Relaxed structures: Sn3O4

The amount of Li in Sn3O4 was varied, by putting it in place of one Sn atom (3-fold site) in cells of 28 and 14 atoms. In each cell the atoms and the lattice relaxed.

Sn3O4 (P21/c), relaxed in r2SCAN+D3(BJ)-ATM:
{"group": "P2_1/c", "cell": {"a": 8.2, "b": 4.857, "c": 5.757, "beta": 94.89}, "sites": [["O", "4e", 0.0958, 0.1975, 0.7248], ["O", "4e", 0.2295, 0.6797, 0.5035], ["Sn", "2a", 0, 0, 0], ["Sn", "4e", 0.3237, 0.001, 0.7096]]}

Li substituting for Sn (3-fold site) in Sn3O4 (P21/c), 8.33% Li, relaxed in r2SCAN+D3(BJ):
28
Lattice="-0.42 4.8248 5.8384 -0.4321 -4.7685 5.7893 7.8207 0.0106 0.0303" pbc="T T T"
O 6.866 -0.938 1.599
Sn 5.038 0.091 1.725
O 1.69 -1.526 2.835
Sn -0.153 -2.351 2.897
O 5.734 1.549 2.98
Sn -0.174 2.384 2.964
Li 1.883 -0.232 4.092
O 0.502 1.038 4.263
O 6.724 -1.398 4.503
O 6.673 3.453 4.531
Sn 4.857 -2.329 4.571
Sn 4.882 2.439 4.679
Sn -0.43 -4.747 5.802
O 5.522 -3.83 5.841
O 1.474 -0.865 5.817
Sn -0.341 0.019 5.788
O 1.429 3.914 5.799
O 5.557 0.896 5.85
Sn 2.11 -2.3 7.009
O 0.292 -3.332 7.122
O 0.28 1.444 7.143
Sn 2.107 2.432 7.051
O 6.51 -0.949 7.425
Sn 4.699 0.056 7.549
O 1.241 -1.451 8.706
O 5.376 1.56 8.773
Sn 1.914 0.046 9.937
O 0.075 1.017 10.061

Li substituting for Sn (3-fold site) in Sn3O4 (P21/c), 8.33% Li, relaxed in rVV10:
28
Lattice="-0.4598 4.9576 5.9368 -0.461 -4.9042 5.8914 7.9863 0.002 -0.0032" pbc="T T T"
O 7.026 -0.973 1.598
Sn 5.162 0.068 1.751
O 1.739 -1.593 2.9
Sn -0.159 -2.414 2.952
O 5.825 1.615 2.991
Sn -0.197 2.443 3.021
Li 1.869 -0.243 4.14
O 0.501 1.059 4.332
O 6.86 -1.442 4.548
Sn 4.963 -2.4 4.648
O 6.792 3.535 4.573
Sn 4.966 2.485 4.756
Sn 7.522 -4.881 5.896
O 5.607 -3.981 5.906
O 1.496 -0.851 5.908
Sn -0.372 0.022 5.887
O 5.638 0.872 5.912
O 1.434 4.055 5.902
Sn 2.095 -2.369 7.095
Sn 2.099 2.501 7.141
O 0.25 -3.424 7.24
O 0.245 1.488 7.264
O 6.633 -0.988 7.523
Sn 4.795 0.04 7.681
O 1.234 -1.525 8.857
O 5.447 1.629 8.883
Sn 1.894 0.043 10.078
O 0.026 1.045 10.233

Li substituting for Sn (3-fold site) in Sn3O4 (P21/c), 8.33% Li, relaxed in r2SCAN+D3(BJ)-ATM:
28
Lattice="-0.4262 4.8305 5.8419 -0.4292 -4.7728 5.7924 7.8401 0.0031 0.0296" pbc="T T T"
O 6.884 -0.947 1.598
Sn 5.057 0.083 1.722
O 1.689 -1.522 2.838
Sn -0.152 -2.352 2.899
O 5.751 1.54 2.978
Sn -0.177 2.386 2.966
Li 1.886 -0.226 4.097
O 0.5 1.04 4.267
O 6.745 -1.406 4.506
O 6.685 3.447 4.532
Sn 4.879 -2.339 4.573
Sn 4.895 2.427 4.678
Sn -0.429 -4.753 5.804
O 5.543 -3.842 5.842
O 1.475 -0.862 5.822
Sn -0.341 0.02 5.792
O 1.422 3.919 5.802
O 5.576 0.889 5.854
Sn 2.109 -2.303 7.011
O 0.29 -3.336 7.125
O 0.279 1.449 7.149
Sn 2.103 2.443 7.059
O 6.531 -0.956 7.43
Sn 4.719 0.049 7.554
O 1.241 -1.453 8.71
O 5.392 1.556 8.778
Sn 1.91 0.046 9.941
O 0.071 1.018 10.065

Li substituting for Sn (3-fold site) in Sn3O4 (P21/c), 16.7% Li, relaxed in r2SCAN+D3(BJ):
14
Lattice="0.1796 4.8911 0.0752 -0.3333 0.0718 5.7562 7.5966 0.2676 0.1246" pbc="T T T"
O 5.791 1.196 0.153
Sn 2.536 2.41 1.128
O 0.736 1.462 1.297
O 6.881 4.237 1.802
Sn 4.956 0.455 1.91
O 1.931 3.225 2.863
Sn 0.031 2.491 2.982
O 5.655 1.982 3.073
Li 2.119 4.624 4.034
O 0.615 1.044 4.21
O 6.694 3.809 4.654
Sn 4.862 2.887 4.782
Sn -0.259 0.085 5.737
O 1.7 4.03 5.784

Li substituting for Sn (3-fold site) in Sn3O4 (P21/c), 16.7% Li, relaxed in rVV10:
14
Lattice="0.1384 5.015 0.0667 -0.4215 0.0679 5.865 7.6501 0.2099 0.0142" pbc="T T T"
O 5.785 1.116 0.024
Sn 2.523 2.5 1.136
O 0.709 1.502 1.331
O 6.885 4.267 1.708
Sn 4.953 0.364 1.837
O 1.911 3.314 2.926
O 5.615 1.969 3.004
Sn -0.031 2.546 3.043
Li 2.01 4.747 4.096
O 0.581 1.084 4.31
O 6.641 3.841 4.607
Sn 4.776 2.866 4.762
Sn -0.349 0.086 5.843
O 1.629 4.165 5.879

Li substituting for Sn (3-fold site) in Sn3O4 (P21/c), 16.7% Li, relaxed in r2SCAN+D3(BJ)-ATM:
14
Lattice="0.191 4.8932 0.075 -0.3358 0.0707 5.7624 7.6281 0.2843 0.1231" pbc="T T T"
O 5.824 1.219 0.152
Sn 2.542 2.407 1.132
O 0.741 1.459 1.299
O 6.921 4.256 1.8
Sn 4.989 0.477 1.908
O 1.936 3.223 2.867
Sn 0.035 2.49 2.985
O 5.688 2.002 3.073
Li 2.128 4.619 4.04
O 0.614 1.041 4.215
O 6.732 3.828 4.655
Sn 4.896 2.91 4.784
Sn -0.262 0.084 5.742
O 1.708 4.026 5.791
